Relaxed structures: P212121 As2O5(100) on F-43m ZnS(100)

2 cells of As2O5(100) on 10 of ZnS(100), with [011] along [02-1]; the film is strained by +0.2% and −1.9% in the plane and +0.8% along its normal. The learned potential PET-MAD placed the film on the substrate, for up to three pairs of terminations. DFT then relaxed up to 6 Å on each side of the interface, with the rest of the substrate held and the rest of the film rigid, and the same atoms of each slab alone.

The interface (64 As, 160 O, 70 S and 70 Zn atoms), relaxed in r2SCAN+rVV10:
364
Lattice="-3.7975 11.3925 0 -11.3925 -3.7975 0 0 0 51.2" pbc="T T F"
Zn -9.499 -1.897 6.539
Zn -5.702 1.901 6.539
Zn -9.499 5.698 6.539
Zn -1.904 5.698 6.539
Zn -5.702 9.496 6.539
S -11.607 -1.897 6.739
S -7.39 -1.896 6.735
S -11.188 1.901 6.735
S -7.809 1.901 6.739
S -3.593 1.901 6.735
S -11.607 5.699 6.739
S -7.39 5.699 6.735
S -4.012 5.698 6.739
S -7.809 9.496 6.739
S -3.593 9.496 6.735
Zn -11.395 0.003 8.126
Zn -7.597 0.001 8.126
Zn -3.8 0.003 8.126
Zn -0.002 0.001 8.126
Zn -11.394 3.799 8.126
Zn -7.597 3.801 8.126
Zn -3.799 3.799 8.126
Zn -11.395 7.598 8.126
Zn -7.597 7.596 8.126
Zn -3.8 7.598 8.126
S -9.496 -0.014 9.476
S -5.698 0.018 9.478
S -1.901 -0.015 9.476
S -13.294 3.783 9.476
S -9.496 3.815 9.478
S -5.699 3.783 9.476
S -1.901 3.815 9.478
S -13.293 7.613 9.478
S -9.496 7.58 9.476
S -5.698 7.613 9.478
Zn -9.493 -1.897 10.838
Zn -5.696 -1.899 10.816
Zn -9.493 1.899 10.816
Zn -5.696 1.901 10.838
Zn -1.898 1.899 10.816
Zn -13.291 5.696 10.816
Zn -9.493 5.698 10.838
Zn -5.696 5.696 10.816
Zn -1.898 5.698 10.838
Zn -5.696 9.496 10.838
S -11.393 -1.899 12.16
S -7.595 -1.899 12.16
S -11.393 1.899 12.16
S -7.595 1.899 12.16
S -3.797 1.899 12.16
S -11.393 5.696 12.16
S -7.595 5.696 12.16
S -3.797 5.696 12.16
S -7.595 9.494 12.16
S -3.797 9.494 12.16
Zn -11.393 0 13.502
Zn -7.595 0 13.502
Zn -3.797 0 13.502
Zn 0 0 13.502
Zn -11.393 3.798 13.502
Zn -7.595 3.798 13.502
Zn -3.797 3.797 13.502
Zn -11.393 7.595 13.502
Zn -7.595 7.595 13.502
Zn -3.797 7.595 13.502
S -9.494 0 14.845
S -5.696 0 14.845
S -1.899 0 14.845
S -13.291 3.797 14.845
S -9.494 3.798 14.845
S -5.696 3.797 14.845
S -1.899 3.797 14.845
S -13.291 7.595 14.845
S -9.494 7.595 14.845
S -5.696 7.595 14.845
Zn -9.494 -1.899 16.188
Zn -5.696 -1.899 16.188
Zn -9.494 1.899 16.188
Zn -5.696 1.899 16.188
Zn -1.899 1.899 16.188
Zn -13.291 5.696 16.188
Zn -9.494 5.696 16.188
Zn -5.696 5.696 16.188
Zn -1.899 5.696 16.188
Zn -5.696 9.494 16.188
S -11.393 -1.899 17.53
S -7.595 -1.899 17.53
S -11.393 1.899 17.53
S -7.595 1.899 17.53
S -3.797 1.899 17.53
S -11.393 5.696 17.53
S -7.595 5.696 17.53
S -3.797 5.696 17.53
S -7.595 9.494 17.53
S -3.797 9.494 17.53
Zn -11.38 -0.004 18.841
Zn -7.503 -0.005 18.838
Zn -0.098 0.002 18.845
Zn -3.932 3.799 18.847
Zn -11.427 7.597 18.847
Zn -7.503 7.595 18.845
Zn -3.774 -0.007 18.925
Zn -11.405 3.798 18.909
Zn -7.654 3.814 18.92
Zn -3.707 7.597 18.912
S -1.962 3.862 20.029
S -9.421 -0.054 20.121
S -13.376 7.644 20.121
S -9.457 7.587 20.063
S -5.634 7.619 20.207
S -5.694 -0.046 20.276
S -1.879 0.028 20.312
S -5.771 3.86 20.281
S -9.552 3.818 20.363
S -13.228 3.853 20.355
Zn -9.343 -1.905 21.486
Zn -9.431 1.77 21.52
Zn -1.997 2.073 21.451
Zn -2.01 5.597 21.544
Zn -9.465 9.356 21.539
Zn -5.675 1.908 21.585
Zn -13.33 5.894 21.612
Zn -9.587 5.867 21.566
Zn -5.557 5.817 21.65
Zn -5.566 9.442 21.663
S -11.393 1.187 22.715
S -11.43 -0.938 22.791
S -3.768 2.141 22.866
S -11.418 6.622 22.897
S -11.404 8.748 22.863
S -7.562 9.281 22.873
S -7.61 1.639 22.963
S -3.761 5.608 23.037
S -7.668 5.883 22.988
S -3.728 9.632 23.055
Zn -7.655 3.749 23.32
Zn -3.899 0.032 23.43
Zn -3.013 7.606 23.711
O -12.668 3.773 24.672
Zn -8.283 7.416 24.766
Zn -12.196 -0.387 24.936
O -4.842 0.205 25.077
O -1.784 4.978 25.583
O -9.348 8.878 25.558
O -9.489 6.152 25.802
O -6.63 7.417 25.824
O -10.481 -0.197 25.852
O -1.982 2.195 25.866
As -12.447 2.64 25.893
As -6.043 3.097 26.022
As -13.605 7.001 25.981
As -4.81 -1.124 26.073
O -10.786 2.346 26.333
O -4.377 3.63 26.378
O -11.928 7.519 26.382
O -6.949 9.924 26.468
As -10.602 6.565 26.936
O -10.664 -3.111 26.965
As -3.063 2.694 26.999
O -6.886 4.409 26.969
O -13.881 5.645 27.047
O -6.33 1.781 27.109
As -10.393 0.768 27.204
As -6.547 8.322 27.221
O -13.164 3.23 27.329
O -5.58 -0.649 27.513
O -11.29 5.074 27.453
O -3.732 1.231 27.569
O -9.046 1.657 27.944
O -5.181 9.193 27.936
O -9.575 -0.737 28.13
O -5.776 6.781 28.088
O -2.598 3.77 28.239
O -10.167 7.575 28.245
As -10.488 -2.135 28.332
As -12.885 4.755 28.267
As -6.711 5.407 28.328
O -11.631 0.939 28.391
As -5.333 0.923 28.36
O -7.79 8.483 28.415
O -0.733 2.089 28.578
O -8.338 5.843 28.585
O -6.848 0.337 29.21
O -2.99 7.922 29.154
O -5.159 2.41 29.344
O -12.728 6.201 29.334
As -8.223 1.275 29.415
As -1.229 3.617 29.442
As -8.812 7.388 29.443
As -4.371 8.841 29.409
O -11.881 3.8 29.489
O -4.308 0.031 29.583
O -9.774 -2.833 29.669
O -5.981 4.755 29.677
O -7.774 2.865 29.815
O -3.95 10.445 29.792
O -1.91 5.134 30.223
O -9.495 8.909 30.228
O -2.34 2.544 30.424
O -9.927 6.331 30.433
O -8.956 0.323 30.573
As -12.302 2.661 30.64
As -6.144 3.183 30.616
As -13.73 6.978 30.602
O -5.139 7.912 30.563
As -4.705 -1.168 30.667
O -11.36 -0.464 30.698
O -7.559 7.111 30.713
O -10.719 2.126 30.959
O -6.909 9.708 30.954
O -4.675 3.843 31.441
O -12.27 7.64 31.441
O -6.337 1.738 31.64
O -13.932 5.535 31.64
O -10.99 -3.459 31.816
As -10.333 0.548 31.765
As -3.283 2.914 31.764
O -7.193 4.136 31.816
As -10.879 6.712 31.764
As -6.536 8.143 31.765
O -5.51 -0.604 32.017
O -13.105 3.194 32.017
O -3.733 1.318 32.173
O -11.328 5.115 32.173
O -9.665 -0.955 32.566
O -5.867 6.64 32.566
O -9.151 1.582 32.727
O -5.354 9.177 32.727
O -2.594 3.908 32.93
O -10.189 7.705 32.93
As -10.643 -2.292 32.973
As -5.362 0.979 32.95
As -12.957 4.776 32.95
As -6.845 5.303 32.973
O -11.556 0.841 33.05
O -7.759 8.436 33.05
O -0.849 2.03 33.285
O -8.444 5.827 33.285
O -6.846 0.32 33.776
O -3.049 7.915 33.776
O -5.185 2.437 33.973
O -12.78 6.235 33.973
As -12.588 -0.175 34.107
As -8.237 1.251 34.1
As -8.791 7.42 34.107
As -4.44 8.846 34.1
O -4.337 0.036 34.154
O -11.932 3.833 34.154
O -9.822 -2.818 34.349
O -6.025 4.777 34.349
O -7.791 2.849 34.509
O -3.993 10.444 34.509
O -1.866 5.127 34.907
O -9.461 8.924 34.907
O -2.369 2.575 35.063
O -9.964 6.373 35.063
As -4.689 -1.13 35.312
O -8.925 0.258 35.269
As -12.284 2.668 35.312
As -6.162 3.193 35.285
As -13.757 6.99 35.285
O -5.127 7.853 35.269
O -11.368 -0.479 35.392
O -7.57 7.116 35.392
O -10.684 2.145 35.623
O -6.887 9.74 35.623
O -4.675 3.843 36.111
O -12.27 7.64 36.111
O -6.337 1.738 36.31
O -13.932 5.535 36.31
As -10.333 0.548 36.436
As -3.283 2.914 36.434
As -10.879 6.712 36.434
As -6.536 8.143 36.436
O -10.99 -3.459 36.486
O -7.193 4.136 36.486
O -5.51 -0.604 36.687
O -13.105 3.194 36.687
O -3.733 1.318 36.843
O -11.328 5.115 36.843
O -9.665 -0.955 37.236
O -5.867 6.64 37.236
O -9.151 1.582 37.397
O -5.354 9.177 37.397
As -10.643 -2.292 37.643
As -5.362 0.979 37.621
O -2.594 3.908 37.601
As -12.957 4.776 37.621
As -6.845 5.303 37.643
O -10.189 7.705 37.601
O -11.556 0.841 37.721
O -7.759 8.436 37.721
O -0.849 2.03 37.955
O -8.444 5.827 37.955
O -6.846 0.32 38.447
O -3.049 7.915 38.447
O -5.2 2.44 38.647
O -12.795 6.238 38.647
As -12.572 -0.188 38.79
As -8.231 1.248 38.752
As -8.775 7.407 38.79
As -4.434 8.843 38.752
O -4.298 0.071 38.878
O -11.893 3.868 38.878
O -9.797 -2.804 39.005
O -6 4.792 39.005
O -7.797 2.858 39.133
O -4 10.453 39.133
O -1.827 5.138 39.593
O -9.422 8.935 39.593
O -2.382 2.548 39.841
O -9.977 6.345 39.841
As -4.514 -1.21 39.928
O -8.866 0.177 39.875
As -12.109 2.588 39.928
As -6.192 3.242 39.935
As -13.787 7.039 39.935
O -5.069 7.772 39.875
O -11.325 -0.529 40.002
O -7.527 7.066 40.002
O -10.545 2.034 40.173
O -6.747 9.629 40.173
O -6.418 1.645 40.819
O -4.695 3.78 40.838
O -14.013 5.442 40.819
O -12.29 7.578 40.838
As -10.227 0.433 41.078
As -6.43 8.028 41.078
O -10.972 -3.488 41.18
As -3.321 2.856 41.203
O -7.175 4.107 41.18
As -10.916 6.653 41.203
O -5.125 -0.738 41.449
O -12.72 3.059 41.449
O -9.611 -1.077 41.817
O -3.873 1.346 41.816
O -11.467 5.143 41.816
O -5.814 6.518 41.817
As -5.63 0.821 42.067
O -9.081 1.444 42.083
As -13.225 4.618 42.067
O -5.283 9.039 42.083
O -11.53 0.782 42.258
O -7.733 8.377 42.258
As -10.447 -2.453 42.475
O -2.63 3.732 42.464
As -6.65 5.142 42.475
O -10.225 7.529 42.464
O -6.976 -0.187 42.718
O -3.178 7.408 42.718
O -0.662 1.959 42.808
O -8.257 5.756 42.808
As -12.432 -0.186 43.397
As -8.242 0.771 43.429
As -8.634 7.409 43.397
As -4.444 8.366 43.429
O -5.723 1.817 43.569
O -13.318 5.614 43.569
O -9.59 -3.032 43.698
O -5.793 4.563 43.698
O -7.101 2.16 43.755
O -3.304 9.755 43.755
O -9.128 0.249 44.656
O -5.331 7.844 44.656

The strained slab of P212121 As2O5(100) alone (64 As and 160 O atoms), relaxed in r2SCAN+rVV10:
224
Lattice="-3.7975 11.3925 0 -11.3925 -3.7975 0 0 0 33.6" pbc="T T F"
O -4.39 0.29 6.891
O -11.986 4.086 6.886
O -12.27 1.299 7.644
O -8.469 8.894 7.655
O -2.062 2.573 7.824
O -9.65 6.376 7.824
O -11.226 0.351 8.005
O -7.435 7.936 8.01
As -4.283 -0.776 8.081
As -11.88 3.02 8.078
As -6.044 3.148 8.114
As -13.636 6.944 8.111
O -4.495 3.83 8.692
O -12.087 7.629 8.69
O -10.367 2.605 8.822
O -6.568 10.204 8.829
As -3.039 2.911 9.042
As -10.63 6.712 9.04
O -10.883 -3.249 9.053
O -7.091 4.347 9.053
O -6.267 1.812 9.212
O -13.859 5.609 9.209
O -5.328 -0.534 9.435
O -12.925 3.264 9.433
As -10.361 0.916 9.457
As -6.569 8.513 9.459
O -9.729 -0.82 9.721
O -3.639 1.413 9.692
O -11.233 5.216 9.694
O -5.936 6.776 9.72
O -8.793 1.433 10.05
O -5.001 9.029 10.051
As -10.618 -2.163 10.31
O -2.528 3.969 10.329
As -6.824 5.433 10.309
O -10.119 7.769 10.327
As -5.216 1.006 10.42
As -12.81 4.804 10.42
O -11.478 1.055 10.721
O -0.789 2.18 10.674
O -8.388 5.977 10.671
O -7.687 8.655 10.723
O -6.694 0.299 11.315
O -2.894 7.896 11.316
O -5.132 2.48 11.472
O -12.725 6.279 11.471
As -8.068 1.228 11.577
As -1.249 3.709 11.568
As -8.843 7.506 11.567
As -4.27 8.823 11.576
O -9.816 -2.737 11.676
O -4.209 0.089 11.655
O -11.806 3.886 11.656
O -6.023 4.86 11.677
O -7.749 2.868 11.909
O -3.95 10.462 11.908
O -1.904 5.214 12.384
O -9.496 9.012 12.382
O -2.364 2.627 12.516
O -9.959 6.426 12.516
O -8.969 0.307 12.631
O -5.173 7.904 12.63
As -6.137 3.265 12.7
As -13.732 7.062 12.7
As -4.682 -1.068 12.768
O -11.393 -0.406 12.842
As -12.278 2.728 12.768
O -7.597 7.193 12.842
O -10.692 2.198 13.096
O -6.895 9.791 13.094
O -4.682 3.915 13.543
O -12.277 7.713 13.543
O -6.344 1.81 13.742
O -13.939 5.608 13.742
O -10.997 -3.387 13.919
As -10.34 0.62 13.868
As -3.291 2.987 13.866
O -7.2 4.208 13.919
As -10.886 6.784 13.866
As -6.543 8.215 13.868
O -5.517 -0.531 14.12
O -13.112 3.266 14.12
O -3.74 1.39 14.275
O -11.335 5.187 14.275
O -9.672 -0.883 14.668
O -5.875 6.712 14.668
O -9.158 1.655 14.83
O -5.361 9.25 14.83
O -2.601 3.98 15.033
O -10.196 7.778 15.033
As -10.65 -2.22 15.075
As -5.369 1.051 15.053
As -12.964 4.849 15.053
As -6.852 5.375 15.075
O -11.563 0.913 15.153
O -7.766 8.508 15.153
O -0.856 2.102 15.387
O -8.451 5.899 15.387
O -6.853 0.392 15.879
O -3.055 7.987 15.879
O -5.192 2.51 16.076
O -12.787 6.307 16.076
As -12.595 -0.103 16.21
As -8.244 1.323 16.203
As -8.798 7.492 16.21
As -4.447 8.918 16.203
O -4.344 0.108 16.257
O -11.939 3.906 16.257
O -9.829 -2.745 16.452
O -6.032 4.85 16.452
O -7.798 2.921 16.611
O -4 10.516 16.611
O -1.873 5.199 17.009
O -9.468 8.996 17.009
O -2.376 2.648 17.166
O -9.971 6.445 17.166
As -4.695 -1.057 17.415
O -8.932 0.331 17.372
As -12.29 2.74 17.415
As -6.169 3.265 17.387
As -13.764 7.062 17.387
O -5.134 7.926 17.372
O -11.375 -0.407 17.495
O -7.577 7.188 17.495
O -10.691 2.218 17.725
O -6.894 9.813 17.725
O -4.682 3.915 18.214
O -12.277 7.713 18.214
O -6.344 1.81 18.412
O -13.939 5.608 18.412
As -10.34 0.62 18.538
As -3.291 2.987 18.537
As -10.886 6.784 18.537
As -6.543 8.215 18.538
O -10.997 -3.387 18.589
O -7.2 4.208 18.589
O -5.517 -0.531 18.79
O -13.112 3.266 18.79
O -3.74 1.39 18.945
O -11.335 5.187 18.945
O -9.672 -0.883 19.338
O -5.875 6.712 19.338
O -9.158 1.655 19.5
O -5.361 9.25 19.5
As -10.65 -2.22 19.745
As -5.369 1.051 19.723
O -2.601 3.98 19.703
As -12.964 4.849 19.723
As -6.852 5.375 19.745
O -10.196 7.778 19.703
O -11.563 0.913 19.823
O -7.766 8.508 19.823
O -0.856 2.102 20.058
O -8.451 5.899 20.058
O -6.853 0.392 20.549
O -3.055 7.987 20.549
O -5.207 2.513 20.749
O -12.802 6.31 20.749
As -12.579 -0.116 20.892
As -8.238 1.32 20.855
As -8.782 7.479 20.892
As -4.441 8.915 20.855
O -4.306 0.143 20.981
O -11.9 3.94 20.981
O -9.804 -2.731 21.107
O -6.006 4.864 21.107
O -7.804 2.93 21.235
O -4.007 10.525 21.235
O -1.834 5.21 21.696
O -9.429 9.008 21.696
O -2.389 2.62 21.943
O -9.984 6.417 21.943
As -4.521 -1.137 22.03
O -8.873 0.249 21.977
As -12.116 2.66 22.03
As -6.199 3.314 22.038
As -13.794 7.112 22.038
O -5.075 7.845 21.977
O -11.332 -0.457 22.104
O -7.534 7.139 22.104
O -10.552 2.106 22.275
O -6.754 9.701 22.275
O -6.425 1.717 22.921
O -4.702 3.853 22.94
O -14.02 5.515 22.921
O -12.297 7.65 22.94
As -10.234 0.505 23.18
As -6.436 8.1 23.18
O -10.979 -3.416 23.282
As -3.328 2.928 23.306
O -7.182 4.179 23.282
As -10.923 6.726 23.306
O -5.133 -0.666 23.551
O -12.727 3.132 23.551
O -9.618 -1.005 23.919
O -3.88 1.418 23.919
O -11.474 5.216 23.919
O -5.821 6.59 23.919
As -5.637 0.893 24.17
O -9.088 1.516 24.186
As -13.232 4.691 24.17
O -5.29 9.111 24.186
O -11.537 0.854 24.361
O -7.74 8.45 24.361
As -10.454 -2.38 24.577
O -2.637 3.804 24.566
As -6.657 5.215 24.577
O -10.232 7.601 24.566
O -6.983 -0.115 24.82
O -3.185 7.481 24.82
O -12.061 -1.766 24.91
O -8.264 5.829 24.91
As -12.439 -0.114 25.499
As -8.249 0.843 25.532
As -8.641 7.481 25.499
As -4.452 8.438 25.532
O -5.73 1.889 25.672
O -13.325 5.687 25.672
O -9.597 -2.96 25.8
O -5.8 4.635 25.8
O -7.108 2.232 25.857
O -3.311 9.827 25.857
O -9.135 0.322 26.758
O -5.338 7.917 26.758

The interface (64 As, 160 O, 70 S and 70 Zn atoms), relaxed in r2SCAN+rVV10:
364
Lattice="-3.7975 11.3925 0 -11.3925 -3.7975 0 0 0 51.84" pbc="T T F"
S -11.397 -1.899 6.565
S -7.599 1.899 6.565
S -11.397 5.696 6.565
S -3.802 5.696 6.565
S -7.599 9.494 6.565
Zn -11.396 -3.345 8.174
Zn -11.395 -0.449 8.172
Zn -3.8 -0.449 8.172
Zn -7.599 0.452 8.174
Zn -7.597 3.349 8.172
Zn -11.396 4.25 8.174
Zn -3.801 4.25 8.174
Zn -11.395 7.146 8.172
Zn -3.8 7.146 8.172
Zn -7.599 8.047 8.174
S -9.5 0.003 9.438
S -5.699 0.003 9.436
S -1.905 0.003 9.438
S -13.297 3.801 9.438
S -9.496 3.8 9.436
S -5.702 3.801 9.438
S -1.901 3.8 9.436
S -13.294 7.598 9.436
S -9.5 7.598 9.438
S -5.699 7.598 9.436
Zn -9.471 -1.896 10.79
Zn -5.725 -1.896 10.792
Zn -13.268 1.902 10.79
Zn -9.522 1.902 10.792
Zn -5.673 1.902 10.79
Zn -1.927 1.902 10.792
Zn -13.32 5.699 10.792
Zn -9.471 5.699 10.79
Zn -5.725 5.699 10.792
Zn -5.673 9.497 10.79
S -11.395 -1.899 12.118
S -7.598 -1.898 12.147
S -11.395 1.899 12.147
S -7.598 1.899 12.118
S -3.8 1.899 12.147
S -11.395 5.696 12.118
S -7.598 5.697 12.147
S -3.8 5.696 12.118
S -7.598 9.494 12.118
S -3.8 9.494 12.147
Zn -11.393 0 13.473
Zn -7.595 0 13.473
Zn -3.797 0 13.473
Zn 0 0 13.473
Zn -11.393 3.798 13.473
Zn -7.595 3.798 13.473
Zn -3.797 3.797 13.473
Zn -11.393 7.595 13.473
Zn -7.595 7.595 13.473
Zn -3.797 7.595 13.473
S -9.494 0 14.816
S -5.696 0 14.816
S -1.899 0 14.816
S -13.291 3.797 14.816
S -9.494 3.798 14.816
S -5.696 3.797 14.816
S -1.899 3.797 14.816
S -13.291 7.595 14.816
S -9.494 7.595 14.816
S -5.696 7.595 14.816
Zn -9.494 -1.899 16.158
Zn -5.696 -1.899 16.158
Zn -9.494 1.899 16.158
Zn -5.696 1.899 16.158
Zn -1.899 1.899 16.158
Zn -13.291 5.696 16.158
Zn -9.494 5.696 16.158
Zn -5.696 5.696 16.158
Zn -1.899 5.696 16.158
Zn -5.696 9.494 16.158
S -11.393 -1.899 17.501
S -7.595 -1.899 17.501
S -11.393 1.899 17.501
S -7.595 1.899 17.501
S -3.797 1.899 17.501
S -11.393 5.696 17.501
S -7.595 5.696 17.501
S -3.797 5.696 17.501
S -7.595 9.494 17.501
S -3.797 9.494 17.501
Zn -11.393 0 18.843
Zn -7.595 0 18.843
Zn -3.797 0 18.843
Zn 0 0 18.843
Zn -11.393 3.798 18.843
Zn -7.595 3.798 18.843
Zn -3.797 3.797 18.843
Zn -11.393 7.595 18.843
Zn -7.595 7.595 18.843
Zn -3.797 7.595 18.843
S -13.294 7.65 20.122
S -9.501 0.018 20.192
S -1.905 -0.023 20.175
S -5.676 0.054 20.231
S -9.504 3.819 20.239
S -5.719 3.819 20.194
S -1.878 3.762 20.17
S -13.288 3.916 20.154
S -9.464 7.617 20.158
S -5.705 7.603 20.212
Zn -1.985 5.76 21.295
Zn -5.731 -1.906 21.523
Zn -1.668 1.849 21.543
Zn -9.405 1.878 21.531
Zn -13.348 5.839 21.549
Zn -9.434 -1.888 21.574
Zn -5.752 1.975 21.584
Zn -5.802 5.7 21.553
Zn -9.507 5.763 21.566
Zn -5.712 9.519 21.559
S -3.785 5.656 22.713
S -7.548 -1.866 22.822
S -11.522 2.044 22.76
S -3.668 1.983 22.762
S -11.407 6.067 22.809
S -11.258 -2.379 22.86
S -3.846 9.427 22.913
S -7.649 1.967 23.038
S -7.625 5.672 23.004
S -7.58 9.386 23.015
Zn -4.139 0.066 23.808
Zn -2.949 3.869 23.875
Zn -11.635 4.083 23.902
Zn -3.721 7.426 24.134
Zn -7.49 -0.077 24.198
S -12.077 0.697 24.25
Zn -7.364 7.496 24.432
Zn -8.066 3.798 24.46
Zn -14.234 6.552 24.82
Zn -10.871 -1.38 24.864
Zn -10.379 6.513 25.175
S -5.595 0.549 25.441
S -13.369 4.46 25.365
S -10.003 4.335 25.478
O -9.826 -3.163 25.59
O -8.826 -0.807 25.578
O -10.797 8.332 25.58
O -3.394 4.16 25.727
O -5.886 5.372 25.714
S -5.471 7.062 25.682
As -8.428 -2.376 26.114
O -8.497 6.92 26.087
O -0.933 2.353 26.274
O -7.758 2.806 26.254
O -4.054 10.335 26.448
As -4.845 -1.318 26.536
As -4.744 4.399 26.63
As -12.208 2.438 26.75
O -5.42 2.968 27.176
O -11.465 0.873 27.546
O -3.673 -0.214 27.559
O -6.17 -1.26 27.722
As -12.363 -0.56 27.671
O -2.325 6.215 27.679
As -8.425 7.294 27.738
O -8.43 -2.472 27.845
As -7.165 2.701 27.785
O -7.555 8.695 27.913
O -11.391 3.458 28.031
O -4.571 5.319 28.039
As -3.736 10.176 28.03
O -2.559 3.589 28.242
O -10.092 7.439 28.184
O -6.448 1.261 28.512
O -8.84 2.043 28.465
O -14.023 5.144 28.557
O -5.21 9.523 28.64
O -7.618 6.136 28.67
O -11.487 -1.315 28.921
As -2.762 -0.793 28.859
As -10.718 9.004 28.893
As -10.106 3.012 29.003
As -3.021 5.221 28.965
O -14.601 7.631 29.039
O -1.973 0.724 29.145
O -6.936 3.812 29.097
O -9.525 4.593 29.247
O -7.676 -0.888 29.749
O -3.748 6.726 29.812
As -6.749 0.503 30.013
O -12.964 1.348 29.987
As -7.97 4.978 30.049
O -9.323 8.926 30.034
As -0.47 1.171 30.088
O -11.69 7.988 30.091
As -2.837 8.11 30.085
O -3.939 4.196 30.203
O -6.979 9.914 30.323
O -5.141 0.147 30.436
O -10.636 2.221 30.384
O -12.627 3.979 30.48
O -6.435 5.63 30.803
O -10.325 -1.991 30.88
O -1.518 2.322 31.048
O -8.99 6.207 30.966
O -7.64 1.348 31.15
O -3.802 8.943 31.162
As -8.988 -2.95 31.283
As -4.722 -1.467 31.256
As -12.247 2.335 31.265
As -5.15 4.623 31.285
O -0.758 -0.058 31.353
O -8.316 3.796 31.381
O -5.735 3.06 31.602
O -13.34 6.863 31.601
O -11.626 0.856 32.077
O -7.828 8.451 32.077
O -6.136 -1.28 32.276
O -2.338 6.315 32.276
As -7.325 2.716 32.401
As -1.161 3.261 32.4
As -8.756 7.059 32.4
As -3.528 10.311 32.401
O -3.738 -0.424 32.452
O -11.333 3.373 32.452
O -8.477 -2.107 32.653
O -4.68 5.488 32.653
O -2.758 3.711 32.809
O -10.353 7.509 32.809
O -8.828 2.048 33.202
O -5.031 9.643 33.202
O -6.291 1.534 33.363
O -13.886 5.332 33.363
As -6.894 -2.255 33.586
O -11.56 -1.226 33.566
As -2.571 -0.772 33.609
As -10.165 3.026 33.609
As -3.097 5.34 33.586
O -7.763 6.369 33.566
O -7.032 3.939 33.686
O -14.627 7.737 33.686
O -2.046 0.827 33.921
O -9.641 4.624 33.921
O -7.553 -0.771 34.412
O -3.756 6.824 34.412
O -13.031 1.365 34.609
O -9.233 8.96 34.609
As -6.623 0.62 34.736
As -0.453 1.174 34.743
As -8.048 4.971 34.743
As -2.825 8.215 34.736
O -4.04 4.315 34.79
O -11.635 8.113 34.79
O -10.691 2.205 34.985
O -6.894 9.8 34.985
O -5.025 0.174 35.145
O -12.62 3.971 35.145
O -10.342 -1.954 35.543
O -6.544 5.641 35.543
O -1.501 2.347 35.699
O -9.096 6.144 35.699
As -9.003 -2.929 35.948
As -4.681 -1.456 35.92
O -7.615 1.307 35.905
As -12.276 2.342 35.92
As -5.205 4.666 35.948
O -3.817 8.902 35.905
O -0.758 -0.047 36.028
O -8.353 3.751 36.028
O -5.728 3.067 36.259
O -13.323 6.865 36.259
O -11.626 0.856 36.747
O -7.828 8.451 36.747
O -6.136 -1.28 36.946
O -2.338 6.315 36.946
O -3.738 -0.424 37.122
As -7.325 2.716 37.072
As -1.161 3.261 37.07
O -11.333 3.373 37.122
As -8.756 7.059 37.07
As -3.528 10.311 37.072
O -8.477 -2.107 37.323
O -4.68 5.488 37.323
O -2.758 3.711 37.479
O -10.353 7.509 37.479
O -8.828 2.048 37.872
O -5.031 9.643 37.872
O -6.291 1.534 38.033
O -13.886 5.332 38.033
O -11.56 -1.226 38.237
O -7.763 6.369 38.237
As -6.894 -2.255 38.257
As -2.571 -0.772 38.279
As -10.165 3.026 38.279
As -3.097 5.34 38.257
O -7.032 3.939 38.356
O -14.627 7.737 38.356
O -2.046 0.827 38.591
O -9.641 4.624 38.591
O -7.553 -0.771 39.083
O -3.756 6.824 39.083
O -13.028 1.38 39.283
O -9.231 8.975 39.283
As -6.625 0.614 39.388
As -0.467 1.158 39.426
As -8.062 4.955 39.426
As -2.828 8.209 39.388
O -4.005 4.276 39.514
O -11.6 8.074 39.514
O -10.677 2.18 39.641
O -6.879 9.775 39.641
O -5.016 0.18 39.769
O -12.611 3.978 39.769
O -10.33 -1.993 40.229
O -6.533 5.602 40.229
O -7.696 1.249 40.511
O -1.528 2.36 40.477
O -9.123 6.157 40.477
O -3.899 8.844 40.511
As -4.631 -1.425 40.571
O -0.807 -0.09 40.638
As -12.226 2.372 40.571
O -8.402 3.708 40.638
As -5.286 4.492 40.564
As -12.881 8.289 40.564
O -5.839 2.928 40.809
O -13.434 6.725 40.809
O -6.228 -1.199 41.455
O -11.688 0.876 41.474
O -2.431 6.396 41.455
O -7.891 8.471 41.474
As -7.441 2.61 41.714
As -3.643 10.205 41.714
O -3.767 -0.442 41.816
As -1.22 3.299 41.839
O -11.362 3.355 41.816
As -8.815 7.096 41.839
O -8.611 -2.492 42.085
O -4.814 5.103 42.085
O -8.95 1.994 42.453
O -2.73 3.85 42.453
O -10.325 7.648 42.453
O -5.153 9.589 42.453
As -7.053 -1.987 42.703
O -6.43 1.463 42.719
O -14.025 5.261 42.719
As -3.255 5.608 42.703
O -7.091 3.913 42.894
O -14.686 7.711 42.894
O -11.737 -1.19 43.099
As -10.326 2.83 43.111
O -7.939 6.405 43.099
As -6.529 10.425 43.111
O -8.06 -0.642 43.354
O -2.117 0.639 43.444
O -9.712 4.437 43.444
O -4.263 6.954 43.354
As -0.465 1.017 44.033
As -8.06 4.815 44.033
As -7.102 0.625 44.065
As -3.305 8.22 44.065
O -6.057 -1.894 44.205
O -2.259 5.701 44.205
O -10.905 1.973 44.334
O -7.108 9.568 44.334
O -5.713 -0.516 44.391
O -13.308 3.282 44.391
O -7.624 1.511 45.292
O -3.826 9.106 45.292
